Relaxed structures from a DFT study of the L12 Al3Sc(111) / about 5 Å of melt-quenched TiN / L12 Al3Sc(111) junction

They can include metastable forms and reference structures, such as a clean host or a free molecule. Learned potentials proposed many of the starting structures, and made any amorphous part.

The stack (90 Al, 20 N, 30 Sc and 20 Ti atoms), relaxed in r2SCAN under constraints:
160
Lattice="10.0101 0 0 -5.005 8.669 0 0 0 40" pbc="T T F"
Al 1.668 0 6.5
Sc 6.673 0 6.5
Al -0.834 1.445 6.5
Al 4.171 1.445 6.5
Sc 1.668 2.89 6.5
Al 6.673 2.89 6.5
Al -0.834 4.335 6.5
Al 4.171 4.335 6.5
Sc -3.337 5.779 6.5
Al 1.668 5.779 6.5
Al -0.834 7.224 6.5
Al 4.171 7.224 6.5
Sc 3.337 0 8.859
Al 8.342 0 8.859
Al 0.834 1.445 8.859
Al 5.839 1.445 8.859
Sc -1.668 2.89 8.859
Al 3.337 2.89 8.859
Al 0.834 4.335 8.859
Al 5.839 4.335 8.859
Al -1.668 5.779 8.859
Sc 3.337 5.779 8.859
Al -4.171 7.224 8.859
Al 0.834 7.224 8.859
Al 4.997 0.001 11.205
Al 2.506 1.437 11.243
Al 7.517 1.457 11.231
Al 0 2.889 11.237
Al -2.492 4.326 11.234
Al 2.505 4.318 11.213
Sc 0.002 5.769 11.246
Al 5.003 5.782 11.21
Al -2.5 7.229 11.21
Al 2.508 7.228 11.203
Sc 0.002 0.016 11.285
Sc 5.016 2.888 11.271
Sc 6.63 5.81 13.532
Al -0.849 7.213 13.545
Sc 1.623 8.666 13.523
Al 4.165 1.446 13.602
Sc 1.674 2.878 13.6
Al 4.187 4.307 13.597
Al 1.692 5.758 13.582
Al 4.179 7.284 13.599
Al 1.659 0.018 13.689
Al -0.858 1.501 13.709
Al 6.689 2.89 13.736
Al -0.85 4.296 13.654
Al -1.758 5.72 15.806
Al 0.925 7.087 15.815
Al 8.161 0.126 15.857
Sc 3.441 5.813 15.89
Al 3.256 2.883 16.026
Al 5.863 4.351 15.983
Sc -1.469 8.557 15.996
Al 0.932 4.417 16.054
Al -4.065 7.213 16.149
Al 0.912 1.308 16.208
Al 5.801 1.7 16.18
Sc -1.505 2.989 16.563
N 2.709 7.434 17.117
N 2.516 4.402 17.205
N 7.405 1.324 17.335
Ti -0.454 6.168 18.033
N -1.036 8.165 18.119
Ti 0.986 8.509 18.054
Ti 8.857 0.105 18.376
Ti 3.893 1.461 18.428
Ti 4.104 4.034 18.365
Ti 7.013 4.995 18.41
Ti 1.103 3.067 18.487
Ti 2.359 6.223 18.667
Ti -3.024 8.053 18.659
Ti 6.703 2.35 18.952
N -1.582 3.52 19.004
N 0.827 5.117 19.32
N 0.392 1.034 19.434
N -1.945 6.275 19.403
N 2.904 2.821 19.558
N 5.481 0.893 19.78
N 5.686 4.319 19.783
N 3.524 7.359 19.868
Ti -1.038 8.015 20.298
Ti -0.91 2.298 20.503
Ti -0.763 5.022 20.496
Ti 2.024 1.405 20.677
Ti 1.944 4.157 20.742
Ti 4.257 5.593 20.652
Ti 7.091 0.057 20.784
Ti 4.607 2.613 20.78
N -3.041 8.084 20.787
Ti 4.973 8.255 20.891
Ti -3.242 6.057 20.97
N -1.35 3.824 21.934
N -1.221 6.56 21.926
N 8.692 0.838 21.971
N 3.676 1.182 22.011
N 3.632 4.109 22.034
N 1.188 2.508 22.197
N 1.869 7.181 22.218
Sc -2.266 8.194 22.988
Sc 7.635 2.457 23.128
Al 2.885 2.601 23.145
Al 0.257 3.933 23.068
Al 0.263 6.755 23.072
Al 0.239 1.112 23.195
Al 5.194 1.119 23.208
Al 5.251 4.1 23.197
Al -2.073 5.279 23.236
Al 5.331 6.799 23.292
Al 2.844 8.346 23.333
Sc 2.754 5.565 23.357
Al -0.53 2.5 25.541
Al -0.504 8.283 25.476
Al 2.016 1.042 25.553
Al 6.95 1.069 25.607
Sc 4.482 2.543 25.643
Al 1.988 3.921 25.588
Al 7.01 3.937 25.596
Sc -0.472 5.371 25.588
Al 4.518 5.406 25.615
Al -2.986 6.842 25.566
Sc 4.486 8.287 25.635
Al 1.98 6.837 25.74
Sc 1.146 2.499 27.923
Sc 6.164 5.396 27.947
Al 3.641 1.057 27.972
Al 8.647 1.073 27.975
Al 6.151 2.511 27.991
Al -1.352 3.95 27.971
Al 3.643 3.961 27.985
Al 1.139 5.393 27.998
Al -1.355 6.846 27.966
Al 3.659 6.856 28.009
Al -3.844 8.285 27.973
Sc 1.132 8.302 27.959
Al 0.318 1.062 30.345
Al 5.323 1.062 30.345
Al 2.82 2.507 30.345
Sc 7.825 2.507 30.345
Al 0.318 3.952 30.345
Al 5.323 3.952 30.345
Al -2.185 5.397 30.345
Sc 2.82 5.397 30.345
Al 0.318 6.841 30.345
Al 5.323 6.841 30.345
Sc -2.185 8.286 30.345
Al 2.82 8.286 30.345
Al 1.986 1.062 32.704
Al 6.991 1.062 32.704
Al -0.516 2.507 32.704
Sc 4.489 2.507 32.704
Al 1.986 3.952 32.704
Al 6.991 3.952 32.704
Sc -0.516 5.397 32.704
Al 4.489 5.397 32.704
Al -3.019 6.841 32.704
Al 1.986 6.841 32.704
Al -0.516 8.286 32.704
Sc 4.489 8.286 32.704

The stack (90 Al, 20 N, 30 Sc and 20 Ti atoms), relaxed in r2SCAN under constraints:
160
Lattice="10.0101 0 0 -5.005 8.669 0 0 0 40" pbc="T T F"
Al 1.668 0 6.5
Sc 6.673 0 6.5
Al -0.834 1.445 6.5
Al 4.171 1.445 6.5
Sc 1.668 2.89 6.5
Al 6.673 2.89 6.5
Al -0.834 4.335 6.5
Al 4.171 4.335 6.5
Sc -3.337 5.779 6.5
Al 1.668 5.779 6.5
Al -0.834 7.224 6.5
Al 4.171 7.224 6.5
Sc 3.337 0 8.859
Al 8.342 0 8.859
Al 0.834 1.445 8.859
Al 5.839 1.445 8.859
Sc -1.668 2.89 8.859
Al 3.337 2.89 8.859
Al 0.834 4.335 8.859
Al 5.839 4.335 8.859
Al -1.668 5.779 8.859
Sc 3.337 5.779 8.859
Al -4.171 7.224 8.859
Al 0.834 7.224 8.859
Al 4.968 0.005 11.203
Al 2.491 1.471 11.239
Al 7.521 1.467 11.179
Al 0.008 2.901 11.249
Al -2.526 7.198 11.216
Al 2.51 7.192 11.201
Sc 4.995 8.661 11.233
Sc 5.014 2.899 11.277
Al -2.496 4.327 11.27
Al 2.501 4.334 11.252
Sc -0.024 5.779 11.254
Al 4.994 5.767 11.257
Sc 6.688 0.034 13.423
Al 1.706 5.804 13.541
Al -3.342 8.646 13.536
Al -0.847 1.481 13.575
Al 4.22 1.517 13.63
Al -0.834 7.213 13.605
Al 4.157 7.187 13.624
Sc 1.67 2.936 13.715
Al 6.703 2.909 13.665
Al 4.154 4.383 13.687
Sc 6.664 5.754 13.683
Al -0.816 4.371 13.753
Al 0.719 1.167 15.723
Al 0.891 7.501 15.704
Al 3.363 8.615 15.75
Sc 3.281 0.051 15.856
Al 6.034 1.388 15.946
Al 3.211 2.832 16.127
Al 5.913 4.105 16.212
Al -1.785 5.614 16.243
Al -4.092 7.222 16.175
Sc -1.542 2.768 16.265
Al 0.816 4.535 16.368
Sc 3.54 5.776 16.472
N 1.444 6.272 16.907
N 5.12 0.119 16.974
N -2.409 7.125 17.233
N 4.368 3.751 17.299
N 7.392 4.344 17.499
Ti 0.887 2.231 18.037
Ti -0.462 7.221 18.039
N 1.445 4.004 18.241
Ti 4.507 1.426 18.441
N -1.108 2.237 18.389
Ti 4.133 8.286 18.416
Ti 6.295 5.766 18.579
N 3.885 6.312 18.689
Ti -3.009 8.402 18.701
Ti 1.808 5.838 18.784
Ti 7.004 2.906 18.888
Ti -0.646 4.358 18.904
Ti 3.914 4.215 19.211
N -1.114 8.481 19.453
N 1.135 1.267 19.707
N 0.08 6.188 19.657
N 5.816 4.307 19.891
N 3.735 2.453 20.085
N -3.549 7.05 20.093
Ti -0.839 1.952 20.317
N 3.842 8.589 20.413
N 2.549 4.883 20.624
Ti -1.572 6.866 20.65
Ti 3.57 6.661 20.742
N 0.023 3.651 20.761
N 7.314 2.182 20.91
Ti 1.9 2.878 20.893
Ti 6.927 0.219 21.002
Ti 3.721 0.791 21.158
Ti 5.465 2.792 21.167
Ti -4.18 8.598 21.214
Ti 0.771 5.362 21.272
Ti 6.068 5.601 21.414
N 2.014 7.116 22.187
N 2.068 1.313 22.259
Sc 7.821 2.563 23.155
Al -1.906 5.483 23.273
Al 0.342 7.135 23.283
Sc 2.867 5.428 23.391
Al 0.365 1.242 23.503
Al 5.35 1.153 23.455
Al 2.926 2.521 23.533
Al 5.243 7.056 23.523
Al 2.809 8.347 23.539
Al 0.397 3.996 23.604
Al 5.374 3.997 23.554
Sc -2.241 8.317 23.602
Al 8.645 1.175 25.826
Al 6.2 2.586 25.804
Al -1.327 4.017 25.791
Al 1.191 5.47 25.824
Sc 6.201 5.508 25.82
Al -1.295 6.865 25.814
Al 3.647 6.933 25.812
Al 3.69 1.14 25.868
Sc 1.194 2.57 25.921
Al 3.701 4.042 25.864
Al -3.873 8.373 25.876
Sc 1.134 8.361 25.901
Al 7.012 1.162 28.227
Al -0.516 2.592 28.228
Sc 4.508 2.584 28.203
Al 2.008 4.044 28.235
Al 7.013 4.031 28.209
Sc -0.497 5.479 28.196
Al 4.517 5.475 28.223
Al -3.006 6.916 28.225
Al 2.003 6.92 28.239
Al -0.496 8.363 28.244
Sc 4.49 8.37 28.2
Al 1.999 1.141 28.252
Al 0.335 1.145 30.596
Al 5.34 1.145 30.596
Al 2.838 2.59 30.596
Sc 7.843 2.59 30.596
Al 0.335 4.035 30.596
Al 5.34 4.035 30.596
Al -2.167 5.48 30.596
Sc 2.838 5.48 30.596
Al 0.335 6.925 30.596
Al 5.34 6.925 30.596
Sc -2.167 8.369 30.596
Al 2.838 8.369 30.596
Al 3.672 1.145 32.955
Al 8.677 1.145 32.955
Sc 1.169 2.59 32.955
Al 6.175 2.59 32.955
Al -1.333 4.035 32.955
Al 3.672 4.035 32.955
Al 1.169 5.48 32.955
Sc 6.175 5.48 32.955
Al -1.333 6.925 32.955
Al 3.672 6.925 32.955
Al -3.836 8.369 32.955
Sc 1.169 8.369 32.955

The stack (90 Al, 20 N, 30 Sc and 20 Ti atoms), relaxed in r2SCAN under constraints:
160
Lattice="10.0101 0 0 -5.005 8.669 0 0 0 40" pbc="T T F"
Al 1.668 0 6.5
Sc 6.673 0 6.5
Al -0.834 1.445 6.5
Al 4.171 1.445 6.5
Sc 1.668 2.89 6.5
Al 6.673 2.89 6.5
Al -0.834 4.335 6.5
Al 4.171 4.335 6.5
Sc -3.337 5.779 6.5
Al 1.668 5.779 6.5
Al -0.834 7.224 6.5
Al 4.171 7.224 6.5
Sc 3.337 0 8.859
Al 8.342 0 8.859
Al 0.834 1.445 8.859
Al 5.839 1.445 8.859
Sc -1.668 2.89 8.859
Al 3.337 2.89 8.859
Al 0.834 4.335 8.859
Al 5.839 4.335 8.859
Al -1.668 5.779 8.859
Sc 3.337 5.779 8.859
Al -4.171 7.224 8.859
Al 0.834 7.224 8.859
Al 2.5 1.432 11.204
Al 7.513 1.466 11.22
Al -0.027 2.883 11.236
Al 2.506 4.336 11.213
Al 7.493 4.341 11.241
Sc -0.019 5.77 11.246
Al -2.513 7.219 11.231
Al 2.497 7.22 11.198
Al -0.022 8.667 11.199
Sc 5.009 2.898 11.259
Al 5.002 5.78 11.254
Sc 4.984 8.658 11.286
Sc 6.662 0.015 13.482
Sc 1.663 2.865 13.508
Al 1.739 5.777 13.52
Al 1.727 0.001 13.552
Al 4.195 1.421 13.565
Al -0.8 7.199 13.624
Al 9.151 1.44 13.717
Al 6.736 2.894 13.687
Al -0.85 4.298 13.694
Al 4.177 4.379 13.69
Sc -3.334 5.798 13.653
Al 4.12 7.216 13.774
Al 3.297 2.888 15.723
Al 1.161 7.226 15.743
Al 0.892 1.408 15.822
Al 5.991 1.391 15.919
Al 0.892 4.42 15.856
Al -4.178 7.376 15.856
Al -1.674 5.741 16.026
Sc -1.547 8.641 16.052
Al 3.381 8.635 16.159
Al 6.098 4.082 16.267
Sc -1.425 2.744 16.774
Sc 3.706 5.431 16.774
N -1.564 6.91 17.514
N -0.044 4.179 17.572
N 5.152 7.214 17.613
N 2.793 1.195 17.915
Ti 4.432 2.318 18
Ti 0.426 6.118 17.969
N 5.325 4.374 18.082
Ti 0.978 0.389 18.332
Ti 1.786 3.233 18.276
Ti -3.298 6.115 18.407
Ti 6.896 0.729 18.527
N 2.463 5.552 18.543
Ti 3.652 7.286 18.856
N 8.005 2.312 18.978
Ti -1.307 8.307 18.966
Ti 6.463 3.482 19.486
Ti -0.696 3.797 19.48
N 5.238 1.23 19.563
N 0.748 1.999 19.692
Ti 3.93 4.676 19.732
N 0.07 7.107 19.761
N -2.969 7.648 19.837
N -2.337 4.975 19.903
N 2.591 8.288 20.209
Ti 1.447 5.708 20.277
Ti 8.984 1.189 20.375
Ti 4.317 2.196 21.006
Ti 1.347 0.267 21.121
Ti 1.63 3.239 21.079
N 5.344 3.896 21.072
Ti -1.139 6.158 21.071
Ti 0.841 8.533 21.085
Ti 6.212 5.827 21.193
N 0.041 4.504 21.285
N 2.826 5.016 21.472
Ti 3.595 6.93 21.578
N -0.54 1.651 22.307
N 5.552 7.447 22.348
N 5.746 1.563 22.371
N -0.497 7.55 22.514
Al 5.356 3.45 23.031
Al -0.098 3.454 23.062
Al 2.518 1.832 23.379
Sc 7.586 1.701 23.464
Sc -2.44 7.587 23.545
Al 0.014 0.267 23.559
Al 4.964 0.391 23.647
Al -2.447 4.742 23.578
Sc 2.647 4.706 23.568
Al 0.158 6.239 23.735
Al 5.074 6.141 23.794
Al 2.508 7.559 23.871
Al 1.692 0.373 25.932
Al 1.692 3.208 25.892
Al 6.695 3.242 25.888
Sc -0.765 4.669 25.891
Al 6.669 0.364 25.981
Al -0.82 1.812 25.983
Sc 4.162 1.823 25.95
Al 4.199 4.689 26.044
Al -3.28 6.129 25.987
Al -0.816 7.581 26.041
Al 1.732 6.121 26.052
Sc 4.221 7.607 26.09
Sc 0.875 1.796 28.315
Al 5.876 1.812 28.346
Al -1.634 3.243 28.324
Al 3.362 3.249 28.347
Sc 5.883 4.686 28.337
Al -1.619 6.124 28.346
Al 3.377 0.366 28.364
Al 8.369 0.382 28.374
Al 0.87 4.679 28.351
Al 3.377 6.128 28.387
Al -4.106 7.584 28.37
Sc 0.875 7.589 28.357
Al 0.038 0.357 30.727
Al 5.043 0.357 30.727
Al 2.54 1.801 30.727
Sc 7.546 1.801 30.727
Al 0.038 3.246 30.727
Al 5.043 3.246 30.727
Al -2.465 4.691 30.727
Sc 2.54 4.691 30.727
Al 0.038 6.136 30.727
Al 5.043 6.136 30.727
Sc -2.465 7.581 30.727
Al 2.54 7.581 30.727
Al 1.706 0.357 33.086
Al 6.711 0.357 33.086
Al -0.796 1.801 33.086
Sc 4.209 1.801 33.086
Al 1.706 3.246 33.086
Al 6.711 3.246 33.086
Sc -0.796 4.691 33.086
Al 4.209 4.691 33.086
Al -3.299 6.136 33.086
Al 1.706 6.136 33.086
Al -0.796 7.581 33.086
Sc 4.209 7.581 33.086

One of the parted halves (54 Al, 20 N, 18 Sc and 20 Ti atoms), relaxed in r2SCAN with the first 24 atoms held:
112
Lattice="10.0101 0 0 -5.005 8.669 0 0 0 40" pbc="T T F"
Al 0.318 1.062 30.345
Al 5.323 1.062 30.345
Al 2.82 2.507 30.345
Sc 7.825 2.507 30.345
Al 0.318 3.952 30.345
Al 5.323 3.952 30.345
Al -2.185 5.397 30.345
Sc 2.82 5.397 30.345
Al 0.318 6.841 30.345
Al 5.323 6.841 30.345
Sc -2.185 8.286 30.345
Al 2.82 8.286 30.345
Al 1.986 1.062 32.704
Al 6.991 1.062 32.704
Al -0.516 2.507 32.704
Sc 4.489 2.507 32.704
Al 1.986 3.952 32.704
Al 6.991 3.952 32.704
Sc -0.516 5.397 32.704
Al 4.489 5.397 32.704
Al -3.019 6.841 32.704
Al 1.986 6.841 32.704
Al -0.516 8.286 32.704
Sc 4.489 8.286 32.704
Al 0.708 6.949 15.313
Al -1.697 5.636 15.554
Al 7.828 0.187 15.758
Al 5.956 4.407 15.837
Sc 3.355 5.925 15.807
Al 3.116 2.859 16.034
Sc -1.444 8.531 16.009
Al 0.908 4.464 16.086
Al -3.958 6.996 16.334
Al 0.899 1.106 16.366
Al 5.718 1.973 16.433
Sc -1.488 2.962 16.768
N 2.581 4.46 17.147
N 2.855 7.457 17.126
N 7.359 1.293 17.411
Ti 0.982 8.452 17.945
Ti -0.457 6.119 18.023
N -1.038 8.119 18.067
Ti 4.128 4.007 18.338
Ti 8.856 0.083 18.366
Ti 3.873 1.421 18.426
Ti 6.991 4.981 18.435
Ti 1.133 3.029 18.476
Ti 2.379 6.204 18.627
Ti -3.024 8.015 18.689
Ti 6.676 2.322 19.037
N -1.566 3.49 18.966
N 0.84 5.099 19.295
N -1.918 6.243 19.405
N 0.403 1.015 19.451
N 2.908 2.809 19.545
N 5.49 0.817 19.764
N 5.695 4.257 19.787
N 3.527 7.352 19.864
Ti -1.022 7.993 20.27
Ti -0.892 2.284 20.501
Ti -0.727 5.027 20.517
Ti 4.276 5.577 20.616
Ti 2.038 1.382 20.69
Ti 1.951 4.147 20.731
Ti 7.099 0.009 20.784
Ti 4.582 2.606 20.78
N -3.031 8.057 20.795
Ti 4.981 8.236 20.906
Ti -3.217 6.029 20.986
N -1.351 3.823 21.926
N -1.207 6.555 21.932
N 8.693 0.827 21.97
N 3.683 1.175 22.018
N 3.636 4.11 22.02
N 1.189 2.514 22.178
N 1.845 7.207 22.227
Sc -2.263 8.181 22.986
Sc 7.638 2.455 23.119
Al 2.883 2.601 23.145
Al 0.262 3.935 23.062
Al 0.26 6.746 23.094
Al 0.25 1.108 23.186
Al 5.19 1.129 23.226
Al 5.252 4.096 23.194
Al -2.07 5.274 23.253
Sc 2.76 5.568 23.341
Al 5.336 6.79 23.296
Al 2.845 8.352 23.344
Al 2.016 1.04 25.546
Al -0.527 2.497 25.534
Al -0.505 8.282 25.479
Al 6.952 1.071 25.606
Sc 4.48 2.544 25.647
Al 1.989 3.923 25.578
Al 7.009 3.931 25.596
Sc -0.472 5.369 25.594
Al 4.516 5.404 25.61
Al -2.986 6.841 25.57
Sc 4.486 8.283 25.638
Al 1.98 6.834 25.735
Sc 1.146 2.499 27.919
Sc 6.163 5.395 27.946
Al 3.641 1.056 27.972
Al 8.647 1.072 27.975
Al 6.152 2.511 27.992
Al -1.353 3.948 27.971
Al 3.643 3.961 27.985
Al 1.139 5.392 27.997
Al -1.356 6.845 27.968
Al 3.657 6.855 28.009
Al -3.844 8.284 27.974
Sc 1.132 8.301 27.957

One of the parted halves (54 Al, 20 N, 18 Sc and 20 Ti atoms), relaxed in r2SCAN with the first 24 atoms held:
112
Lattice="10.0101 0 0 -5.005 8.669 0 0 0 40" pbc="T T F"
Al 0.335 1.145 30.596
Al 5.34 1.145 30.596
Al 2.838 2.59 30.596
Sc 7.843 2.59 30.596
Al 0.335 4.035 30.596
Al 5.34 4.035 30.596
Al -2.167 5.48 30.596
Sc 2.838 5.48 30.596
Al 0.335 6.925 30.596
Al 5.34 6.925 30.596
Sc -2.167 8.369 30.596
Al 2.838 8.369 30.596
Al 3.672 1.145 32.955
Al 8.677 1.145 32.955
Sc 1.169 2.59 32.955
Al 6.175 2.59 32.955
Al -1.333 4.035 32.955
Al 3.672 4.035 32.955
Al 1.169 5.48 32.955
Sc 6.175 5.48 32.955
Al -1.333 6.925 32.955
Al 3.672 6.925 32.955
Al -3.836 8.369 32.955
Sc 1.169 8.369 32.955
Al 0.862 1.23 15.356
Al 1.058 7.59 15.469
Al 3.557 8.616 15.502
Sc 3.415 0.074 15.679
Al 2.948 2.939 16.038
Sc -1.469 2.75 16.344
Al 0.817 4.602 16.417
Al -1.893 5.482 16.354
Al -4.101 7.491 16.381
Al 5.981 3.71 16.457
Sc 3.564 5.803 16.546
N 5.144 0.213 16.788
N 1.434 6.37 16.876
N -2.247 7.199 17.076
Al 6.835 0.794 17.35
N 4.293 3.499 17.319
N 7.422 4.419 17.793
Ti 0.87 2.139 17.988
Ti -0.356 7.29 17.951
N 1.46 3.946 18.225
Ti 4.46 1.529 18.388
N -1.092 2.187 18.405
Ti 4.083 8.291 18.496
Ti 6.072 5.775 18.618
N 3.917 6.253 18.666
Ti -2.908 8.381 18.7
Ti 1.8 5.833 18.756
Ti -0.572 4.28 18.918
Ti 7.03 2.891 19.038
Ti 3.849 4.175 19.192
N -1.011 8.497 19.399
N 0.039 6.146 19.595
N 1.145 1.193 19.672
N 5.725 4.337 19.966
N 3.724 2.433 20.091
N -3.387 6.966 20.079
Ti -0.833 1.896 20.363
N 3.877 8.549 20.462
N 2.532 4.867 20.605
Ti -1.473 6.915 20.676
N 0.04 3.612 20.769
Ti 3.539 6.634 20.786
Ti 6.869 0.202 20.913
Ti 1.902 2.84 20.89
N 7.307 2.175 20.987
Ti 3.757 0.777 21.137
Ti 5.428 2.813 21.222
Ti -4.13 8.544 21.189
Ti 0.768 5.34 21.254
Ti 6.101 5.611 21.473
N 2.071 1.282 22.245
N 2.016 7.114 22.171
Sc 7.803 2.57 23.161
Al 0.326 7.162 23.215
Al -1.877 5.485 23.282
Sc 2.847 5.428 23.416
Al 0.351 1.228 23.471
Al 5.347 1.153 23.466
Al 2.927 2.51 23.512
Al 5.229 7.065 23.529
Al 2.8 8.351 23.515
Al 0.396 3.979 23.59
Al 5.367 4.011 23.584
Sc -2.25 8.312 23.603
Al 8.643 1.174 25.823
Al 6.202 2.585 25.814
Al -1.325 4.015 25.792
Al 1.184 5.462 25.825
Sc 6.201 5.514 25.82
Al -1.294 6.864 25.815
Al 3.64 6.936 25.814
Al 3.688 1.139 25.866
Sc 1.192 2.565 25.911
Al 3.698 4.04 25.867
Al -3.876 8.375 25.876
Sc 1.131 8.356 25.89
Al 7.011 1.16 28.226
Al -0.517 2.591 28.225
Sc 4.506 2.583 28.206
Al 2.004 4.043 28.234
Al 7.012 4.03 28.21
Sc -0.498 5.479 28.197
Al 4.515 5.475 28.222
Al -3.006 6.917 28.224
Al 2 6.92 28.237
Al -0.497 8.362 28.242
Sc 4.489 8.37 28.201
Al 1.997 1.142 28.25

One of the parted halves (36 Al and 12 Sc atoms), relaxed in r2SCAN with the first 24 atoms held:
48
Lattice="10.0101 0 0 -5.005 8.669 0 0 0 40" pbc="T T F"
Al 1.668 0 6.5
Sc 6.673 0 6.5
Al -0.834 1.445 6.5
Al 4.171 1.445 6.5
Sc 1.668 2.89 6.5
Al 6.673 2.89 6.5
Al -0.834 4.335 6.5
Al 4.171 4.335 6.5
Sc -3.337 5.779 6.5
Al 1.668 5.779 6.5
Al -0.834 7.224 6.5
Al 4.171 7.224 6.5
Sc 3.337 0 8.859
Al 8.342 0 8.859
Al 0.834 1.445 8.859
Al 5.839 1.445 8.859
Sc -1.668 2.89 8.859
Al 3.337 2.89 8.859
Al 0.834 4.335 8.859
Al 5.839 4.335 8.859
Al -1.668 5.779 8.859
Sc 3.337 5.779 8.859
Al -4.171 7.224 8.859
Al 0.834 7.224 8.859
Sc 0.001 0 11.213
Sc 5.007 2.89 11.213
Sc 0.001 5.779 11.213
Al 4.976 0 11.256
Al 2.52 1.417 11.26
Al 7.525 1.473 11.26
Al -0.029 2.89 11.256
Al -2.485 4.307 11.26
Al 2.52 4.363 11.26
Al 4.976 5.779 11.256
Al 2.52 7.196 11.26
Al -2.485 7.252 11.26
Sc 6.675 0 13.556
Sc 1.67 2.89 13.556
Sc -3.335 5.78 13.556
Al 1.701 0 13.697
Al 4.157 1.419 13.698
Al -0.848 1.471 13.698
Al 6.706 2.89 13.697
Al -0.848 4.308 13.698
Al 4.157 4.361 13.698
Al 1.701 5.779 13.696
Al 4.157 7.198 13.698
Al -0.847 7.25 13.698

One of the parted halves (54 Al, 20 N, 18 Sc and 20 Ti atoms), relaxed in r2SCAN with the first 24 atoms held:
112
Lattice="10.0101 0 0 -5.005 8.669 0 0 0 40" pbc="T T F"
Al 0.038 0.357 30.727
Al 5.043 0.357 30.727
Al 2.54 1.801 30.727
Sc 7.546 1.801 30.727
Al 0.038 3.246 30.727
Al 5.043 3.246 30.727
Al -2.465 4.691 30.727
Sc 2.54 4.691 30.727
Al 0.038 6.136 30.727
Al 5.043 6.136 30.727
Sc -2.465 7.581 30.727
Al 2.54 7.581 30.727
Al 1.706 0.357 33.086
Al 6.711 0.357 33.086
Al -0.796 1.801 33.086
Sc 4.209 1.801 33.086
Al 1.706 3.246 33.086
Al 6.711 3.246 33.086
Sc -0.796 4.691 33.086
Al 4.209 4.691 33.086
Al -3.299 6.136 33.086
Al 1.706 6.136 33.086
Al -0.796 7.581 33.086
Sc 4.209 7.581 33.086
Al 3.216 2.868 15.534
Al 0.925 1.443 15.615
Al -4.082 7.165 15.607
Al 0.744 4.269 15.785
Al 6.042 1.373 15.936
Al 1.47 7.467 15.9
Al -1.758 5.691 16.004
Sc -1.503 8.602 16.115
Al 6.065 4.065 16.225
Al 3.78 8.526 16.33
Sc 3.668 5.41 16.742
Sc -1.381 2.662 16.943
N 5.062 7.309 17.395
N -1.529 6.906 17.504
N -0.022 4.155 17.631
N 2.785 1.157 17.883
Ti 0.371 6.125 17.949
Ti 4.407 2.311 17.977
N 5.305 4.318 18.051
Ti 0.956 0.37 18.308
Ti 1.776 3.218 18.277
Ti -3.416 6.119 18.322
N 2.453 5.533 18.503
Ti 6.866 0.704 18.574
Ti 3.624 7.267 18.825
N 7.979 2.324 19.029
Ti -1.354 8.291 18.988
Ti 6.471 3.521 19.494
Ti -0.701 3.814 19.524
N 5.204 1.221 19.561
N 0.74 1.991 19.685
Ti 3.949 4.7 19.713
N -3.122 7.695 19.722
N 0.025 7.084 19.774
N -2.317 5.025 19.883
Ti 1.478 5.746 20.247
N 2.559 8.236 20.209
Ti 8.972 1.177 20.37
Ti 4.317 2.205 21.005
Ti 1.334 0.282 21.098
Ti 1.649 3.253 21.067
N 5.352 3.919 21.061
Ti 6.217 5.907 21.098
Ti -1.099 6.121 21.139
Ti 0.804 8.53 21.099
N 0.072 4.507 21.289
N 2.83 5.017 21.459
Ti 3.581 6.935 21.576
N -0.542 1.657 22.297
N 5.555 7.461 22.337
N 5.735 1.568 22.371
N -0.479 7.543 22.539
Al 5.361 3.468 23.016
Al -0.088 3.452 23.064
Al 2.52 1.838 23.378
Al 0.012 0.272 23.55
Sc 7.582 1.706 23.457
Sc -2.443 7.598 23.529
Al -2.448 4.749 23.574
Sc 2.654 4.708 23.562
Al 4.965 0.4 23.66
Al 5.083 6.142 23.772
Al 0.164 6.244 23.772
Al 2.513 7.561 23.871
Al 1.691 0.372 25.926
Al 1.692 3.208 25.887
Al 6.694 3.241 25.885
Sc -0.766 4.666 25.901
Al 6.667 0.364 25.98
Al -0.822 1.81 25.978
Sc 4.16 1.822 25.958
Al 4.201 4.69 26.038
Al -3.28 6.129 25.977
Al -0.822 7.581 26.046
Al 1.738 6.119 26.056
Sc 4.222 7.606 26.086
Sc 0.875 1.797 28.311
Al 5.876 1.813 28.346
Al -1.635 3.242 28.325
Al 3.362 3.251 28.347
Sc 5.883 4.687 28.335
Al -1.62 6.124 28.346
Al 3.376 0.366 28.366
Al 8.37 0.381 28.373
Al 0.87 4.68 28.353
Al 3.379 6.128 28.387
Al -4.105 7.584 28.368
Sc 0.875 7.589 28.359
